Relaxed structures: amorphous SiO2/HfO2 with an oxide layer of 75% In and 25% Y

Each slab has the added oxide between SiO2 below and HfO2 above. Learned potentials melted, quenched and relaxed it. DFT then relaxed only its middle, for up to 12 steps.

A slab (Hf24In6O108Si24Y2), relaxed in r2SCAN:
164
Lattice="10.5 0 0 0 10.5 0 0 0 29" pbc="T T F"
O 8.869 8.301 5.246
O 10.175 5.834 5.367
O 0.759 0.532 5.503
O 0.396 3.266 5.549
O 6.502 7.397 5.493
O 6.655 10.052 5.496
O 6.299 2.237 5.632
O 8.28 4 5.647
O 0.887 8.255 5.808
Si 10.03 7.358 5.934
Si 7.415 8.677 5.89
Si 9.808 4.388 6.042
O 5.803 4.938 6.045
Si 6.811 3.659 6.239
Si 0.844 1.93 6.354
Si 6.358 0.833 6.477
Si 0.954 9.727 6.489
Si 6.037 6.415 6.688
O 2.39 1.992 6.917
O 4.859 0.7 7.193
O 2.43 9.941 7.157
O 4.779 7.23 7.33
O 7.738 0.859 7.376
O 9.678 7.114 7.497
O 7.6 8.695 7.532
O 10.159 9.803 7.511
Si 3.263 0.778 7.627
O 10.222 1.77 7.553
O 9.866 4.404 7.656
O 6.827 3.411 7.835
O 7.197 6.24 7.847
Si 9.21 0.554 8.023
Si 8.287 7.394 8.265
O 2.878 5.903 8.397
O 4.265 3.652 8.654
Si 3.914 7.117 8.673
O 1.591 3.825 8.978
Si 5.804 3.213 9.074
Si 0.034 4.297 9.129
O 3.189 0.939 9.215
Si 3.003 4.491 9.177
O 3.065 8.355 9.224
O 9.028 0.503 9.639
O 5.914 1.691 9.557
O 5.016 6.683 9.819
O 8.563 7.55 9.809
O 10.437 5.707 9.909
O 10.036 3.214 10.212
O 6.104 4.255 10.316
O 0.632 8.138 10.358
Si 9.924 7.078 10.577
Si 2.191 8.404 10.634
O 5.635 9.606 10.641
Si 2.933 0.881 10.807
O 3.502 4.754 10.779
Si 5.063 5.391 10.797
Si 5.804 0.695 10.859
O 1.794 1.94 11.177
O 2.429 9.901 11.211
Si 8.774 0.565 11.262
Si 0.381 2.692 11.534
O 7.225 0.993 11.611
O 4.371 1.197 11.555
O 2.904 7.363 11.632
In 4.82 8.259 11.944
O 9.008 9.596 11.864
O 9.812 1.565 12.041
O 9.436 7.012 12.104
O 5.401 6.033 12.226
O 0.863 3.898 12.507
In 2.564 4.907 13.024
Si 9.261 8.426 12.966
O 4.176 3.632 13.721
O 7.616 3.648 13.721
In 5.95 4.825 13.85
O 0.12 8.595 13.76
O 4.529 8.809 13.813
O 7.881 8.373 13.877
O 2.744 6.272 14.546
O 6.732 1.374 14.869
Si 7.532 2.86 15.116
O 5.918 6.371 15.147
In 4.66 2.205 15.153
O 9.309 6.136 15.409
Y 0.708 7.349 15.364
Hf 4.202 7.711 15.37
In 7.565 10.11 15.465
Hf 7.768 7.182 15.66
O 6.205 3.592 15.841
O 2.488 8.597 15.961
O 6.01 8.833 16.028
O 8.731 2.741 16.142
O 9.106 8.856 16.068
O 4.071 2.433 17.036
O 0.559 5.034 17.65
O 4.255 7.587 17.579
O 0.576 2.415 17.663
O 7.62 7.532 17.706
O 0.577 7.665 17.654
O 7.606 10.261 17.709
Hf 9.516 3.696 17.827
O 7.612 4.766 17.798
O 4.184 4.984 17.764
O 4.148 10.082 17.842
O 0.619 10.162 17.814
Y 2.34 3.67 17.907
Hf 5.788 3.842 17.909
Hf 2.373 8.954 18.001
Hf 5.832 8.873 18.121
Hf 9.455 8.907 18.102
O 6.018 2.159 18.933
Hf 0.675 1.086 19.238
O 9.122 2.242 19.189
In 4.127 1.043 19.294
Hf 7.661 6.205 19.323
Hf 0.632 6.282 19.275
Hf 4.111 6.308 19.302
Hf 7.621 0.946 19.366
O 2.413 2.187 19.439
O 2.407 7.465 19.395
O 5.888 7.397 19.546
O 9.369 7.432 19.529
O 5.874 4.871 19.735
O 9.418 4.899 19.694
O 2.349 4.986 19.746
O 2.255 10.153 19.748
O 9.34 10.197 19.745
O 5.977 10.136 19.784
O 0.615 0.822 21.412
O 4.119 0.818 21.412
O 7.623 0.821 21.416
O 0.619 6.073 21.424
O 4.121 6.068 21.421
O 7.626 6.07 21.42
O 0.622 3.546 21.62
O 4.118 3.542 21.61
O 7.624 3.545 21.615
O 0.623 8.793 21.612
O 4.124 8.791 21.606
O 7.627 8.793 21.61
Hf 2.372 4.66 21.908
Hf 5.871 4.659 21.901
Hf 9.373 4.662 21.909
Hf 2.373 9.908 21.892
Hf 5.875 9.909 21.895
Hf 9.374 9.912 21.898
Hf 0.62 2.07 23.002
Hf 4.119 2.07 22.997
Hf 7.621 2.073 23.002
Hf 0.624 7.326 23.007
Hf 4.125 7.324 23.002
Hf 7.626 7.325 23.003
O 2.369 0.777 23.363
O 5.87 0.777 23.368
O 9.371 0.78 23.373
O 2.373 3.219 23.435
O 5.868 3.219 23.425
O 9.37 3.221 23.434
O 2.373 6.031 23.378
O 5.876 6.029 23.373
O 9.373 6.032 23.382
O 2.376 8.474 23.425
O 5.874 8.471 23.424
O 9.374 8.476 23.43

A slab (Hf24In6O108Si24Y2), relaxed in r2SCAN:
164
Lattice="10.5 0 0 0 10.5 0 0 0 29" pbc="T T F"
O 4.819 0.511 5.339
O 2.461 5.691 5.502
O 5.513 8.206 5.49
O 7.657 6.452 5.644
O 1.726 8.403 5.606
O 7.354 10.024 5.606
O 10.147 10.12 5.579
O 2.208 0.648 5.667
O 3.628 3.132 5.693
O 5.112 5.533 5.679
O 10.402 6.494 5.872
Si 5.764 9.775 5.934
Si 3.611 1.467 6.015
Si 3.704 4.766 6.105
Si 6.106 6.777 6.082
Si 1.471 6.856 6.14
Si 1.202 9.896 6.085
Si 8.765 9.824 6.423
Si 8.962 6.721 6.614
O 8.879 8.307 7.019
O 5.441 9.821 7.541
O 8.666 0.412 7.613
O 3.866 1.414 7.616
O 3.632 4.993 7.726
O 1.766 6.825 7.749
O 6.324 6.992 7.688
O 1.096 9.805 7.689
O 8.414 3.063 7.761
O 8.94 5.704 7.894
Si 5.03 0.634 8.432
Si 7.987 1.631 8.41
O 6.371 1.542 8.483
Si 3.048 6.274 8.57
Si 8.961 4.293 8.691
O 4.09 7.516 8.769
O 0.692 1.363 9.149
O 0.04 3.918 9.051
Si 5.64 7.214 9.124
Si 0.999 10.283 9.215
Si 0.857 2.782 9.918
O 7.892 4.332 9.88
O 2.433 5.684 9.914
O 5.738 5.81 9.912
O 4.644 0.581 9.976
O 8.519 1.618 9.982
O 2.375 9.997 10.005
O 6.187 8.322 10.145
O 10.465 9.425 10.142
O 2.37 3.094 10.255
Si 6.75 4.957 10.829
Si 3.52 0.02 10.993
Si 1.585 5.925 11.24
O 0.051 2.554 11.383
O 1.489 7.517 11.358
Si 8.929 2.006 11.506
Si 0.33 8.643 11.545
O 10.483 5.494 11.593
Si 5.861 9.031 11.585
O 5.658 4.042 11.663
O 4.251 9.284 11.74
O 6.802 10.312 11.664
O 7.663 5.91 11.794
In 3.601 3.321 11.899
O 9.418 7.878 11.937
O 3.014 1.159 12.044
O 8.06 3.093 12.274
O 2.377 5.03 12.337
Si 9.158 6.304 12.265
O 9.313 0.818 12.564
O 0.902 9.542 12.718
O 6.266 8.178 12.947
Y 0.999 1.06 13.078
In 7.896 9.964 13.338
In 6.479 3.494 13.569
O 9.337 5.905 13.817
O 4.433 2.991 13.924
Y 0.819 4.776 13.97
O 1.726 2.797 14.293
O 6.657 0.624 14.54
O 6.466 5.418 14.638
In 5.683 7.267 14.637
O 8.981 8.907 14.685
O 2.393 5.879 14.868
O 7.712 3.164 15.234
O 2.584 0.414 15.284
Hf 3.273 2.329 15.469
In 8.307 5.211 15.609
O 1.807 8.32 15.769
O 10.238 4.515 15.856
Si 2.572 6.902 16.04
Hf 6.932 1.585 16.152
O 4.173 7.32 16.236
O 6.67 8.269 16.24
Si 1.784 9.862 16.227
Hf 8.666 8.695 16.529
O 0.239 10.331 16.488
O 5.097 2.217 16.787
O 7.805 0.022 17.217
O 2.379 3.025 17.171
O 8.685 6.7 17.196
O 1.993 6.204 17.425
In 0.538 4.358 17.645
Hf 5.511 7.773 17.847
O 2.372 9.961 17.766
O 7.5 2.731 17.874
O 6.23 5.953 17.984
O 0.052 2.376 18.394
Hf 0.164 0.282 18.511
O 9.41 9.124 18.528
O 5.449 9.735 18.561
Hf 5.596 2.787 18.81
O 9.386 4.702 18.998
O 4.098 4.028 19.142
Hf 7.849 6.04 19.074
Hf 2.535 2.757 19.197
O 3.952 7.804 19.162
Hf 7.613 9.995 19.225
O 4.097 1.406 19.28
Hf 8.688 2.814 19.427
Hf 2.514 6.443 19.368
Hf 3.562 9.948 19.373
O 7.031 7.952 19.559
O 9.157 0.834 19.7
O 1.546 4.543 19.699
O 1.669 0.829 19.803
O 6.686 1.256 19.843
O 6.917 4.261 19.834
O 1.406 7.91 19.832
O 2.759 2.732 21.419
O 8.012 2.733 21.437
O 2.755 6.231 21.419
O 8.007 6.236 21.437
O 2.761 9.746 21.421
O 8.016 9.742 21.438
O 0.23 2.733 21.624
O 5.486 2.735 21.63
O 0.227 6.232 21.62
O 5.481 6.237 21.623
O 0.233 9.735 21.625
O 5.487 9.738 21.629
Hf 1.347 0.985 21.906
Hf 6.601 0.986 21.923
Hf 1.343 4.483 21.903
Hf 6.597 4.485 21.919
Hf 1.342 7.983 21.902
Hf 6.596 7.986 21.92
Hf 4.006 2.734 23.01
Hf 9.264 2.73 23.02
Hf 4.005 6.234 23.008
Hf 9.261 6.231 23.019
Hf 4.009 9.738 23.008
Hf 9.266 9.733 23.02
O 2.716 0.989 23.381
O 5.156 0.985 23.442
O 7.97 0.985 23.399
O 10.413 0.982 23.441
O 2.712 4.486 23.377
O 5.152 4.487 23.438
O 7.966 4.484 23.393
O 10.409 4.482 23.438
O 2.713 7.987 23.371
O 5.152 7.985 23.439
O 7.967 7.985 23.394
O 10.409 7.979 23.436

A slab (Hf24In6O108Si24Y2), relaxed in r2SCAN:
164
Lattice="10.5 0 0 0 10.5 0 0 0 29" pbc="T T F"
O 3.032 5.545 5.202
O 1.016 7.548 5.236
O 3.666 2.724 5.279
O 10.329 9.98 5.427
O 8.821 7.913 5.503
O 6.169 8.656 5.627
O 4.324 0.111 5.663
O 1.853 0.997 5.81
O 9.912 2.078 5.923
O 6.963 6.157 5.867
Si 2.386 6.914 5.884
O 3.54 8.05 5.864
Si 10.304 8.427 5.905
Si 3.625 4.202 5.968
Si 3.38 1.358 6.13
Si 0.332 0.782 6.245
Si 7.364 7.682 6.17
Si 4.714 9.126 6.208
O 5.187 4.408 6.335
O 7.902 3.769 6.355
O 10.488 4.592 6.647
Si 6.7 4.818 6.713
Si 9.413 3.357 6.79
O 2.556 3.998 7.191
O 1.871 6.428 7.367
O 10.494 8.426 7.535
Si 1.29 4.928 7.603
O 3.558 1.579 7.737
O 0.295 0.471 7.849
O 7.48 7.823 7.77
O 4.841 9.188 7.809
O 6.757 5.049 8.324
O 9.469 2.91 8.351
Si 10.331 9.633 8.624
O 4.723 3.605 8.951
Si 4.143 2.117 9.142
O 0.771 4.575 9.133
O 8.798 9.694 9.114
Si 7.697 8.487 9.237
Si 4.981 9.848 9.269
O 5.241 0.946 9.441
Si 5.585 4.878 9.397
O 4.588 6.146 9.557
Si 10.104 3.545 9.693
O 0.91 9.298 9.803
O 6.306 9.13 9.889
O 3.602 9.496 9.984
O 3.119 2.304 10.397
O 8.081 7.436 10.359
O 8.94 4.221 10.588
Si 2.258 8.876 10.612
O 0.236 2.376 10.664
O 2.46 7.261 10.722
O 6.307 4.664 10.803
Si 3.778 6.334 10.988
O 3.287 4.83 11.406
Si 7.691 4.432 11.62
Si 3.304 3.235 11.737
In 6.732 7.507 11.911
O 4.782 7.007 12.055
O 2.225 9.538 12.085
Si 0.478 2.247 12.258
O 7.939 5.819 12.415
O 4.503 2.715 12.622
O 1.898 3.008 12.643
O 7.315 3.357 12.738
O 10.377 8.584 12.731
O 0.505 0.778 12.942
O 9.881 3.154 13.013
Si 0.964 9.676 13.081
Y 9.645 6.722 13.382
O 7.687 8.259 13.589
In 5.667 3.796 13.899
O 1.039 5.879 14.323
Si 9.314 3.335 14.529
O 3.877 4.781 14.523
O 1.423 9.476 14.644
In 1.96 4.027 14.753
O 9.017 4.905 14.777
O 8.057 2.436 15.004
O 0.098 2.9 15.447
Hf 7.891 8.975 15.395
O 9.381 0.124 15.525
O 6.359 4.997 15.515
In 1.234 7.513 15.594
O 6.875 0.185 15.716
O 9.458 7.503 15.679
Y 1.042 0.777 15.921
Si 8.148 1.135 15.985
O 2.647 2.468 16.014
In 4.546 5.934 16.103
O 3.163 7.54 16.2
O 6.695 7.58 16.21
Hf 8.004 5.81 16.269
O 8.492 1.673 17.462
O 4.22 4.375 17.68
O 8.502 4.445 17.679
O 1.169 9.568 17.696
O 1.052 7.02 17.802
O 8.193 9.322 17.839
O 0.983 1.696 17.892
O 1.087 4.235 17.949
Hf 2.759 3.028 17.998
O 4.791 6.847 17.997
O 4.684 9.368 18.026
O 8.189 6.869 18.064
Hf 3.012 8.115 18.223
Hf 9.893 2.946 18.283
Hf 6.419 8.124 18.35
Hf 9.878 8.126 18.374
O 3.094 1.383 19.143
O 6.215 1.394 19.2
Hf 1.141 0.271 19.433
In 8.036 0.441 19.402
Hf 4.746 0.25 19.517
Hf 4.72 5.347 19.477
Hf 1.164 5.581 19.493
Hf 8.079 5.422 19.554
O 2.904 6.647 19.605
O 9.868 1.454 19.698
O 6.419 6.679 19.779
O 9.936 6.664 19.774
O 2.882 4.104 19.917
O 9.846 4.127 19.942
O 6.415 4.203 19.915
O 2.769 9.392 19.898
O 10.097 9.359 19.895
O 6.421 9.365 19.969
O 1.149 0.035 21.6
O 4.657 0.037 21.595
O 8.16 0.031 21.604
O 1.146 5.282 21.6
O 4.655 5.282 21.596
O 8.151 5.281 21.6
O 1.15 2.758 21.789
O 4.653 2.761 21.789
O 8.15 2.754 21.789
O 1.154 8.01 21.791
O 4.658 8.012 21.78
O 8.16 8.007 21.791
Hf 2.901 3.878 22.082
Hf 6.404 3.878 22.083
Hf 9.899 3.877 22.082
Hf 2.907 9.129 22.078
Hf 6.411 9.13 22.078
Hf 9.907 9.13 22.089
Hf 1.152 1.294 23.181
Hf 4.654 1.295 23.178
Hf 8.152 1.293 23.184
Hf 1.151 6.544 23.18
Hf 4.654 6.547 23.173
Hf 8.153 6.542 23.182
O 2.908 0.005 23.546
O 6.405 0.006 23.547
O 2.902 5.258 23.546
O 9.907 0.005 23.561
O 2.901 2.446 23.609
O 6.402 2.447 23.613
O 9.901 2.445 23.609
O 6.404 5.256 23.552
O 9.901 5.253 23.552
O 2.907 7.697 23.603
O 6.402 7.697 23.604
O 9.904 7.695 23.616

A slab (Hf24In6O108Si24Y2), relaxed in r2SCAN:
164
Lattice="10.5 0 0 0 10.5 0 0 0 29" pbc="T T F"
O 9.397 2.346 5.192
O 0.727 4.237 5.226
O 8.346 4.826 5.199
Si 9.644 3.925 5.594
O 1.41 1.772 5.662
O 10.32 10.194 5.683
O 6.551 6.678 5.806
O 3.377 3.662 5.87
Si 10.37 1.303 5.978
Si 1.814 3.294 6.072
O 2.364 9.515 6.187
Si 7.235 5.285 6.316
O 4.699 8.564 6.411
O 6.019 4.172 6.461
Si 0.819 9.331 6.638
O 4.219 6.012 6.731
Si 5.361 7.169 6.798
Si 4.443 4.417 6.853
O 0.429 7.787 6.966
O 9.6 4.135 7.181
Si 3.451 9.07 7.315
O 9.992 1.498 7.56
O 1.483 3.366 7.67
O 7.773 5.666 7.825
O 0.869 9.965 8.138
O 2.749 7.837 8.153
Si 0.24 4.218 8.3
Si 1.226 7.245 8.315
O 5.928 7.349 8.326
O 4.053 10.207 8.318
O 4.112 3.984 8.378
O 0.948 5.666 8.411
Si 10.428 0.563 8.813
Si 7.117 6.548 9.031
O 9.037 10.258 9.116
O 6.417 0.237 9.563
Si 4.782 0.259 9.626
O 4.116 1.707 9.734
O 10.057 3.78 9.707
O 8.209 7.502 9.739
O 0.629 7.896 9.66
Si 4.204 3.311 9.863
O 0.363 1.399 10.123
Si 7.91 0.216 10.165
O 6.3 5.899 10.297
O 8.312 1.751 10.564
Si 9.767 2.503 10.662
O 5.597 3.437 10.745
O 3.015 3.868 10.786
O 4.397 9.849 10.881
Si 0.839 7.839 11.257
Si 8.428 7.968 11.286
O 8.135 9.599 11.391
O 1.931 6.759 11.598
Si 5.983 6.494 11.768
O 9.848 7.523 11.849
O 1.164 9.302 11.869
O 4.781 7.578 12.022
O 9.83 2.947 12.216
O 7.336 7.218 12.246
Si 5.769 3.651 12.344
Si 4.721 9.233 12.328
In 2.675 2.892 12.54
O 5.291 5.257 12.617
O 1.831 1.135 12.717
O 7.325 3.731 12.739
In 3.16 6.176 13.03
O 5.97 9.792 13.083
Si 1.913 10.082 13.065
O 4.761 2.704 13.2
O 3.429 9.508 13.236
Si 8.592 2.876 13.306
O 7.921 1.462 13.61
O 2.101 4.508 13.595
In 7.789 9.912 14.029
O 1.315 9.818 14.552
O 9.165 3.375 14.746
O 8.799 8.359 14.747
O 3.107 7.075 14.812
O 10.275 6.003 15.143
In 0.702 4.209 15.152
Y 4.861 1.479 15.326
O 1.846 2.456 15.453
O 6.681 0.309 15.626
O 9.563 0.711 15.562
O 6.3 2.939 15.703
Y 1.062 7.819 15.725
O 6.495 6.316 15.919
Hf 0.893 0.764 16.031
Hf 8.066 1.896 16.054
Hf 8.506 6.995 16.107
Hf 4.325 6.998 16.457
O 4.936 8.9 16.523
In 6.473 4.513 17.058
O 4.401 4.993 17.138
O 1.099 9.665 17.206
O 2.286 7.054 17.295
O 10.141 7.252 17.325
O 4.703 1.01 17.501
O 7.678 8.328 17.461
O 8.364 3.282 17.616
Hf 6.31 9.865 17.577
O 7.805 0.81 17.795
O 0.738 1.629 17.956
O 8.149 5.674 17.968
O 0.423 4.572 18.1
O 4.568 7.096 18.441
Si 9.387 4.775 18.682
O 5.714 3.543 18.943
Hf 0.988 7.129 18.928
Hf 0.742 10.187 19.118
Hf 4.407 1.978 19.242
O 2.989 3.511 19.196
Hf 4.339 5.24 19.155
Hf 7.811 7.44 19.329
Hf 8.006 2.042 19.354
Hf 1.063 2.918 19.388
O 10.001 8.681 19.426
O 6.247 8.954 19.438
O 2.185 8.783 19.517
In 4.195 8.604 19.732
O 2.533 0.992 19.829
O 9.459 3.553 19.796
O 9.631 6.097 19.781
O 9.647 0.932 19.877
O 6.16 1.084 19.866
O 2.568 6.03 19.89
O 6.289 6.108 19.895
O 0.879 2.186 21.476
O 4.385 2.182 21.474
O 7.885 2.184 21.475
O 0.877 7.437 21.488
O 4.384 7.434 21.486
O 7.886 7.436 21.488
O 0.887 4.91 21.682
O 4.387 4.908 21.678
O 7.888 4.909 21.68
O 0.886 10.157 21.675
O 4.386 10.155 21.672
O 7.887 10.155 21.675
Hf 2.636 0.771 21.957
Hf 6.138 0.77 21.957
Hf 9.636 0.773 21.96
Hf 2.636 6.023 21.971
Hf 6.138 6.022 21.971
Hf 9.636 6.026 21.975
Hf 0.887 3.434 23.063
Hf 4.387 3.433 23.06
Hf 7.888 3.433 23.063
Hf 0.885 8.69 23.07
Hf 4.386 8.689 23.067
Hf 7.886 8.688 23.069
O 2.635 2.14 23.428
O 6.136 2.139 23.429
O 9.635 2.141 23.435
O 2.634 7.394 23.442
O 6.135 7.393 23.443
O 9.634 7.394 23.45
O 2.64 4.581 23.494
O 6.137 4.58 23.493
O 9.638 4.582 23.495
O 2.638 9.836 23.488
O 6.135 9.835 23.489
O 9.637 9.837 23.491

A slab (Hf24In6O108Si24Y2), relaxed in r2SCAN:
164
Lattice="10.5 0 0 0 10.5 0 0 0 29" pbc="T T F"
O 9.19 0.723 5.347
O 6.332 1.3 5.326
O 3.861 0.31 5.49
O 1.359 10.039 5.573
O 3.289 8.157 5.753
O 3.444 5.372 5.906
Si 7.74 1.018 6.101
Si 2.856 9.693 6.136
Si 10.483 0.13 6.218
Si 4.929 1.329 6.18
O 4.402 2.863 6.26
Si 3.821 6.833 6.532
O 5.456 6.79 6.549
O 7.414 4.981 6.819
O 1.947 3.514 6.905
Si 3.469 4.04 6.855
O 8.003 7.577 6.915
O 7.447 10.14 6.882
O 0.426 1.409 7.088
O 7.867 2.301 7.087
O 9.841 3.925 7.053
O 9.927 9.384 7.091
Si 6.879 6.454 7.244
Si 0.567 2.962 7.479
Si 8.284 3.799 7.515
Si 8.409 9.022 7.52
O 5.157 0.792 7.713
O 3.045 9.826 7.766
O 3.082 6.84 8.011
O 3.98 4.497 8.36
O 5.314 8.679 8.534
Si 4.472 10.071 8.539
O 6.716 6.516 8.863
O 0.556 2.949 9.098
O 8.104 3.951 9.107
O 8.279 9.181 9.112
Si 3.419 5.798 9.231
Si 5.732 7.545 9.64
O 2.663 1.491 9.931
O 4.509 6.603 10.146
O 4.378 10.26 10.158
Si 1.2 2.099 10.287
O 2.244 5.364 10.259
Si 7.839 9.214 10.642
O 0.229 0.91 10.675
Si 7.754 3.881 10.651
O 6.599 2.736 10.844
O 6.497 8.292 10.849
Si 3.45 0.689 11.091
O 7.662 0.22 11.156
O 1.608 3.077 11.521
O 7.224 5.215 11.476
O 9.041 8.53 11.481
O 9.018 3.382 11.555
Si 1.832 4.681 11.705
In 9.242 1.223 11.946
O 4.423 1.647 12.009
O 0.286 5.105 12.135
O 2.47 10.422 12.132
Si 5.859 2.307 12.207
O 2.933 4.928 12.835
O 5.728 3.747 13.033
Si 9.867 4.078 13.077
Si 6.888 4.952 13.05
Si 9.256 8.753 13.055
O 10.371 10.024 13.198
O 6.794 1.426 13.261
O 10.097 2.444 13.473
Si 1.55 10.106 13.454
O 9.779 7.414 13.672
O 7.803 9.353 13.653
O 8.299 4.426 13.757
O 1.981 8.664 14.036
O 6.255 6.02 14.074
O 5.081 10.137 14.229
Si 6.69 10.445 14.176
O 1.772 0.906 14.467
O 0.286 4.514 14.511
In 4.036 4.715 14.59
Y 0.805 6.714 14.983
In 4.016 8.335 15.045
Hf 0.798 2.619 15.203
O 3.134 6.478 15.218
In 7.521 2.556 15.395
O 7.205 0.547 15.562
O 2.702 3.333 15.634
O 5.602 3.386 15.689
In 7.408 6.728 15.737
Y 3.893 1.089 15.773
O 5.925 8.187 15.997
O 9.464 2.667 16.059
O 9.344 7.411 16.112
O 2.885 9.67 16.293
O 7.464 5.03 17.232
O 1.221 2.063 17.325
O 4.972 0.103 17.432
O 0.902 7.432 17.535
O 0.697 4.706 17.584
O 4.139 5.011 17.554
O 4.132 2.404 17.698
O 7.421 2.442 17.679
Hf 5.785 3.747 17.814
In 9.293 3.691 17.828
O 7.568 7.555 17.831
Hf 9.437 8.542 17.764
Hf 2.497 3.729 17.87
O 4.141 7.921 17.949
Hf 2.289 8.885 17.995
Hf 6.001 8.933 18.004
O 0.376 9.952 18.128
O 8.035 10.005 18.121
Hf 0.878 1.144 19.093
Hf 4.341 1.013 19.199
Hf 7.543 1.099 19.187
Hf 0.703 6.144 19.169
Hf 7.593 6.168 19.242
Hf 4.151 6.331 19.194
O 2.61 10.434 19.25
O 2.448 5.121 19.414
O 5.902 5.09 19.379
O 9.333 5.086 19.374
O 9.492 2.048 19.469
O 5.885 2.436 19.633
O 2.406 2.474 19.625
O 9.53 7.63 19.573
O 5.957 10.335 19.648
O 2.344 7.602 19.698
O 5.938 7.606 19.698
O 0.69 1.221 21.307
O 4.187 1.222 21.308
O 7.689 1.221 21.308
O 0.691 6.472 21.311
O 4.188 6.471 21.312
O 7.686 6.473 21.312
O 0.688 3.743 21.5
O 4.188 3.743 21.504
O 7.689 3.743 21.502
O 0.688 8.992 21.502
O 4.191 8.995 21.501
O 7.687 8.993 21.505
Hf 2.437 2.625 21.792
Hf 5.938 2.626 21.793
Hf 9.438 2.625 21.792
Hf 2.439 7.875 21.795
Hf 5.937 7.874 21.798
Hf 9.438 7.875 21.796
Hf 0.689 5.208 22.89
Hf 4.188 5.209 22.893
Hf 7.688 5.209 22.891
Hf 0.689 10.46 22.888
Hf 4.19 10.46 22.89
Hf 7.689 10.458 22.891
O 2.437 1.249 23.265
O 5.939 1.243 23.26
O 9.438 1.245 23.261
O 2.436 4.058 23.319
O 5.939 4.054 23.322
O 9.439 4.056 23.32
O 2.438 6.499 23.268
O 5.935 6.494 23.267
O 9.438 6.496 23.265
O 2.44 9.309 23.318
O 5.937 9.303 23.326
O 9.439 9.305 23.323

A slab (Hf24In6O108Si24Y2), relaxed in r2SCAN:
164
Lattice="10.5 0 0 0 10.5 0 0 0 29" pbc="T T F"
O 3.067 4.83 5.317
O 5.625 4.54 5.436
O 4.667 7.1 5.385
O 2.52 8.545 5.512
O 5.421 1.825 5.697
O 1.335 2.779 5.726
Si 4.436 5.567 5.831
O 0.04 7.7 5.846
O 4.965 9.688 5.829
O 0.708 10.421 5.769
O 9.241 5.176 5.957
Si 4.02 8.399 6.121
O 3.071 0.876 6.218
O 7.597 3.036 6.196
Si 1.106 8.886 6.229
Si 1.522 1.25 6.332
Si 5.995 3.208 6.301
Si 2.011 4.146 6.359
Si 4.64 0.647 6.463
Si 10.241 6.297 6.624
O 1.077 5.396 6.812
Si 8.636 4.002 6.926
O 4.352 5.691 7.451
O 9.753 3.099 7.667
O 2.792 3.655 7.712
O 5.402 3.393 7.826
O 3.855 8.33 7.751
O 1.115 1.322 7.877
O 1.316 8.785 7.856
O 5.012 0.699 8.047
O 9.558 6.74 8.044
O 7.817 4.798 8.083
Si 4.153 4.334 8.31
Si 10.461 2.067 8.685
Si 2.661 8.774 8.773
Si 8.626 5.834 9.012
O 2.901 10.283 9.329
Si 4.277 0.645 9.499
O 9.814 0.879 9.568
O 0.658 2.991 9.82
O 3.822 5.004 9.773
O 7.468 6.519 9.898
O 1.329 5.556 9.972
O 2.843 7.703 10.005
O 4.305 2.174 10.085
O 9.412 4.911 10.06
Si 2.763 6.064 10.431
Si 0.345 4.4 10.549
O 6.113 4.226 10.7
O 4.963 10.192 10.681
O 9.946 9.043 10.789
Si 10.324 0.152 10.926
O 6.663 1.624 10.97
Si 5.489 2.791 11.123
Si 6.622 5.769 11.094
O 7.296 9.364 11.1
O 5.471 6.811 11.448
Si 6.346 0.123 11.499
O 1.273 0.278 11.647
Si 8.719 9.302 11.849
O 2.87 6.267 12.03
O 9.146 0.414 12.064
O 0.491 4.266 12.119
Y 4.182 8.256 12.125
O 7.644 5.529 12.333
O 4.942 2.729 12.621
O 6.117 0.018 13.079
O 8.825 8.525 13.233
Si 1.599 0.315 13.296
O 8.063 3.086 13.393
O 0.797 7.615 13.524
O 1.662 1.923 13.611
O 3.021 10.056 13.645
Si 7.564 4.667 13.695
In 10.276 3.386 13.771
Hf 2.202 6.329 14
O 4.026 7.415 14.093
O 0.392 10.083 14.115
In 3.637 2.641 14.187
Si 10.197 8.581 14.195
In 6.979 1.518 14.273
O 6.154 4.829 14.409
O 0.898 4.997 14.72
O 8.766 5.135 14.687
O 3.335 4.627 14.863
O 5.189 1.785 15.39
O 8.173 0.296 15.47
In 3.779 9.03 15.531
O 9.623 8.197 15.64
O 10.225 3.016 15.841
Y 5.072 5.893 15.837
O 2.289 7.449 15.93
O 5.718 8.206 16.02
O 2.581 2.252 16.1
In 7.71 8.8 16.059
O 7.478 3.061 16.287
Hf 1.653 4.035 16.287
Hf 8.731 4.616 16.626
In 9.071 1.548 16.966
Hf 5.728 2.38 17.206
O 7.344 5.979 17.198
O 2.959 5.232 17.342
O 3.587 10.223 17.346
O 5.281 4.293 17.435
O 0.185 5.352 17.381
O 0.397 0.597 17.623
Hf 1.704 6.903 17.793
O 7.088 0.987 17.862
Hf 2.353 1.39 17.871
O 8.019 8.526 18.186
O 9.172 3.325 18.295
O 1.454 3.153 18.38
O 4.043 2.457 18.574
O 0.35 8.09 18.567
O 3.238 7.682 18.663
Hf 3.873 4.484 19.007
Hf 7.16 6.726 19.013
Hf 0.041 4.407 19.233
Hf 4.005 9.342 19.247
Hf 0.198 9.853 19.2
Hf 7.123 10.021 19.229
O 5.793 8.364 19.281
O 2.083 0.123 19.619
O 1.89 5.506 19.64
O 5.451 5.66 19.648
O 8.977 0.241 19.723
O 5.35 0.352 19.744
O 8.909 5.806 19.669
O 0.204 4.348 21.334
O 3.701 4.346 21.335
O 7.201 4.347 21.333
O 0.203 9.598 21.332
O 3.701 9.596 21.333
O 7.203 9.597 21.33
O 0.204 1.625 21.526
O 3.704 1.624 21.527
O 7.203 1.623 21.526
O 0.204 6.874 21.527
O 3.703 6.872 21.53
O 7.204 6.873 21.526
Hf 1.953 0.511 21.817
Hf 5.452 0.511 21.816
Hf 8.954 0.511 21.815
Hf 1.952 5.76 21.819
Hf 5.453 5.76 21.818
Hf 8.954 5.76 21.817
Hf 0.204 3.096 22.916
Hf 3.704 3.095 22.918
Hf 7.203 3.095 22.917
Hf 0.203 8.347 22.917
Hf 3.704 8.346 22.917
Hf 7.204 8.346 22.914
O 1.954 1.949 23.341
O 8.953 1.949 23.34
O 5.453 1.95 23.341
O 1.95 4.391 23.293
O 5.453 4.392 23.292
O 8.953 4.389 23.29
O 1.953 7.199 23.342
O 5.455 7.201 23.34
O 8.953 7.199 23.342
O 1.951 9.641 23.29
O 5.454 9.642 23.29
O 8.951 9.64 23.287
